Relaxed structures from a DFT study of a 3-layer stack of WSe2 in AbA BcB CbC stacking; sites lettered from the bottom, anions in capitals

They can include metastable forms, forms that only their symmetry keeps from distorting, and reference structures, such as a clean host or a free molecule. Many lattices were held, and may come from another functional.

A free-standing sheet (6 Se and 3 W atoms), relaxed in r2SCAN+rVV10:
9
Lattice="2.8606 -1.6516 0 2.8606 1.6516 0 0 0 31" pbc="T T F"
Se 0 0 7.223
W 1.907 0 8.89
Se 0 0 10.558
Se 1.907 0 13.837
W 3.814 0 15.504
Se 1.907 0 17.173
Se 3.814 0 20.437
W 1.907 0 22.106
Se 3.814 0 23.772

A free-standing sheet (6 Se and 3 W atoms), relaxed in rev-vdW-DF2:
9
Lattice="2.857 -1.6495 0 2.857 1.6495 0 0 0 31" pbc="T T F"
Se 0 0 7.256
W 1.905 0 8.942
Se 0 0 10.631
Se 1.905 0 13.815
W 3.809 0 15.502
Se 1.905 0 17.191
Se 3.809 0 20.367
W 1.905 0 22.056
Se 3.809 0 23.742

A free-standing sheet (6 Se and 3 W atoms), relaxed in optB86b-vdW:
9
Lattice="2.855 -1.6483 0 2.855 1.6483 0 0 0 31" pbc="T T F"
Se 0 0 7.242
W 1.903 0 8.928
Se 0 0 10.618
Se 1.903 0 13.815
W 3.807 0 15.503
Se 1.903 0 17.193
Se 3.807 0 20.379
W 1.903 0 22.068
Se 3.807 0 23.755

A free-standing sheet (6 Se and 3 W atoms), relaxed in LDA:
9
Lattice="2.8167 -1.6262 0 2.8167 1.6262 0 0 0 31" pbc="T T F"
Se 0 0 7.406
W 1.878 0 9.076
Se 0 0 10.75
Se 1.878 0 13.833
W 3.756 0 15.504
Se 1.878 0 17.179
Se 3.756 0 20.245
W 1.878 0 21.919
Se 3.756 0 23.589
